Relaxed surfaces of PtNiSi2 (P21/m)

Miller indices refer to the conventional cell with roughly a = 5.4 Å, b = 3.5 Å, c = 5.8 Å, beta = 90.5°. A slab's termination, or an adsorbate's site, needn't be the most stable one. Unless it was free, the lattice is the bulk crystal's, which may come from another functional.

A (11-1) slab (8 Ni, 8 Pt and 16 Si atoms), relaxed in r2SCAN:
32
Lattice="6.3431 0 0 -1.9457 6.5351 0 0 0 24.3891" pbc="T T F"
Ni 2.309 4.26 7.792
Si 0.17 3.775 7.913
Si 2.295 6.419 8.073
Si 1.921 0.603 8.305
Pt 4.71 5.335 8.281
Pt -0.456 1.55 8.409
Si 3.997 3.012 8.599
Ni 1.744 2.597 9.521
Ni 0.718 5.257 9.749
Si 4.837 4.949 10.593
Pt 2.945 6.471 10.747
Si 2.447 0.77 10.853
Si 0.036 1.852 10.871
Pt 3.957 2.697 11.056
Si 2.087 4.225 11.238
Ni -0.163 3.866 12.065
Ni 0.751 0.007 12.324
Si 2.898 6.183 13.151
Pt 2.974 1.176 13.333
Si 0.551 2.021 13.519
Si 4.484 3.103 13.536
Pt 2.04 3.936 13.643
Si 0.149 5.459 13.796
Ni 4.267 5.151 14.64
Ni 5.187 1.275 14.868
Si 2.934 0.861 15.79
Pt 1.044 2.323 15.98
Si 5.01 3.269 16.084
Pt 0.275 5.072 16.108
Si 2.69 3.989 16.316
Si 0.418 0.097 16.476
Ni 2.676 6.147 16.597

A (011) slab (8 Ni, 8 Pt and 16 Si atoms), relaxed in r2SCAN:
32
Lattice="5.2977 0 0 -0.0327 6.8185 0 0 0 25.2022" pbc="T T F"
Si 3.478 0.707 7.198
Si 4.248 4.119 7.278
Pt 5.267 2.118 8.075
Ni 2.614 5.494 8.119
Pt 5.211 6.111 8.211
Ni 2.684 2.745 8.372
Si 1.752 0.7 8.999
Si 1.011 4.119 9.024
Si 3.529 5.914 10.122
Si 4.187 2.512 10.157
Pt 0.005 0.533 10.995
Ni 2.593 3.916 10.964
Ni 2.654 1.067 11.24
Pt 5.266 4.449 11.237
Si 1.073 2.465 12.082
Si 1.757 5.873 12.084
Si 4.192 0.784 13.121
Si 3.476 4.195 13.118
Ni 2.611 2.182 13.962
Pt 5.264 5.619 13.965
Pt 5.26 2.717 14.208
Ni 2.639 6.152 14.239
Si 1.078 0.737 15.046
Si 1.703 4.154 15.081
Si 3.513 2.549 16.203
Si 4.221 5.948 16.178
Ni 2.581 0.504 16.83
Pt 0.021 3.957 16.991
Pt -0.002 1.131 17.127
Ni 2.618 4.574 17.083
Si 0.985 5.949 17.925
Si 1.787 2.542 18.004

A (001) slab (12 Ni, 12 Pt and 24 Si atoms), relaxed in r2SCAN:
48
Lattice="5.2977 0 0 0 6.9767 0 0 0 30.8345" pbc="T T F"
Si 1.779 4.214 7.107
Si 1.099 0.682 7.214
Pt 0.033 2.736 7.947
Pt 0.007 5.661 7.923
Ni 2.618 2.063 8.176
Ni 2.592 6.279 8.388
Si 3.591 4.173 8.745
Si 4.309 0.73 8.949
Si 1.337 2.642 10.003
Si 1.038 6.061 10.052
Ni 2.614 0.775 10.654
Ni 2.639 4.457 10.784
Pt 5.28 0.925 11.228
Pt 0.034 4.273 11.285
Si 3.493 2.608 11.907
Si 3.564 6.111 12.01
Si 1.786 0.856 12.903
Si 1.76 4.378 12.966
Pt 5.284 2.566 13.622
Pt 0.002 6.116 13.659
Ni 2.655 2.609 14.216
Ni 2.658 6.122 14.3
Si 4.198 0.874 14.947
Si 4.205 4.334 14.876
Si 1.057 2.6 15.836
Si 1.049 6.117 15.908
Ni 2.596 4.33 16.484
Ni 2.6 0.865 16.568
Pt 5.252 4.335 17.125
Pt 5.268 0.909 17.162
Si 3.495 6.073 17.818
Si 3.468 2.619 17.881
Si 1.691 4.34 18.774
Si 1.761 0.866 18.877
Pt 5.221 6.179 19.499
Pt 5.272 2.55 19.556
Ni 2.616 5.995 20
Ni 2.64 2.7 20.13
Si 4.216 4.39 20.731
Si 3.918 0.833 20.781
Si 0.945 2.745 21.835
Si 1.663 6.278 22.039
Ni 2.663 4.172 22.396
Ni 2.636 1.411 22.608
Pt 5.222 0.738 22.837
Pt 5.247 4.79 22.86
Si 4.155 2.792 23.57
Si 3.475 6.238 23.676

A (210) slab (10 Ni, 10 Pt and 20 Si atoms), relaxed in r2SCAN:
40
Lattice="5.8587 0 0 0.0296 8.7601 0 0 0 24.4651" pbc="T T F"
Si 5.187 7.734 7.217
Si 3.711 3.168 7.461
Pt 4.75 5.326 7.606
Ni 4.056 0.978 7.683
Pt 1.106 6.717 8.558
Ni 1.953 2.344 8.68
Si 2.392 8.714 8.653
Si 0.673 4.262 8.774
Si 5.478 1.936 9.09
Si 3.334 6.124 9.259
Ni 4.101 3.822 9.736
Pt 4.66 8.084 9.688
Pt 1.13 0.727 10.652
Ni 1.87 5.109 10.719
Si 2.465 2.756 10.877
Si 0.534 7.02 10.98
Si 5.488 4.594 11.336
Si 3.335 0.089 11.488
Pt 4.683 2.094 11.683
Ni 4.1 6.434 11.685
Pt 1.176 3.462 12.782
Ni 1.789 7.882 12.78
Si 2.523 5.467 12.977
Si 0.371 0.962 13.129
Si 5.354 7.297 13.485
Si 3.393 2.801 13.588
Ni 3.989 0.448 13.746
Pt 4.729 4.83 13.813
Ni 1.758 1.734 14.73
Pt 1.228 6.232 14.777
Si 2.554 8.192 15.206
Si 0.381 3.62 15.375
Si 5.185 1.294 15.691
Ni 3.905 3.213 15.785
Si 3.496 5.602 15.812
Pt 4.782 7.6 15.907
Ni 1.802 4.578 16.783
Pt 1.108 0.23 16.859
Si 2.148 2.388 17.004
Si 0.702 6.582 17.248
